Cubic Cu4SnAs4 from first principles

This crystal was built from Cu4SnN4 (P-43m; itself a randomly generated crystal) by replacing N by As.

How was it computed?
VASP relaxed the cell in r2SCAN, with PBE PAW potentials (Cu, As, Sn_d), a 520 eV cutoff, Gaussian smearing of 0.1 eV. A copy was also relaxed with PBE (VASP) and the machine-learned potential PET-MAD-S 1.6.

Computing times, on virtual CPUs of a shared server
Method | k-points | One run
r2SCAN (VASP) | 6×6×6 | not given
r2SCAN (GPAW) | 6×6×6 | 8.7 min on 8 CPUs
PBE (VASP) | 6×6×6 | not given
r2SCAN+D3(BJ) (VASP) | 6×6×6 | not given
PET-MAD-S 1.6 | n/a | under 1 s on 1 CPU
One run is the wall time to compute the 9-atom cell from scratch, at fixed geometry with those k-points, plus any analysis of its bands, orbitals and charges, which differs between methods.

A machine-learned potential finds that this structure, once disturbed, distorts and gains at least 75 meV per atom. The density of states is a broadened average over interpolated bands, and can be 20% or more from the value at the Fermi level itself.

Where are the atoms?
The crystal is cubic (P-43m). Its primitive cell in JSON:
{"lattice_angstrom": [[-5.6922, 0.0, 0.0], [0.0, 0.0, 5.6922], [0.0, 5.6922, 0.0]], "species": ["As", "As", "As", "As", "Cu", "Cu", "Cu", "Cu", "Sn"], "fractional": [[0.239, 0.239, 0.761], [0.761, 0.239, 0.239], [0.761, 0.761, 0.761], [0.239, 0.761, 0.239], [0.5, 0.0, 0.0], [0.0, 0.0, 0.0], [0.0, 0.5, 0.0], [0.0, 0.0, 0.5], [0.5, 0.5, 0.5]]}

What does the calculation predict?
Formation energy (eV/atom): r2SCAN gives 0.138, PBE gives 0.161, PET-MAD-S 1.6 gives 0.162
Volume per atom (Å³): r2SCAN gives 20.49, PBE gives 21.39, PET-MAD-S 1.6 gives 20.47
Density of states at E_F (states/eV per atom): r2SCAN gives 0.49, PBE gives 0.50

It has no band gap in r2SCAN, and the states at the Fermi level are mainly As p and Cu d.

What is known of its stability?
At 0 K, PET-MAD-S 1.6 finds a vibration that is very soft or unstable. In r2SCAN it is unstable against its elements.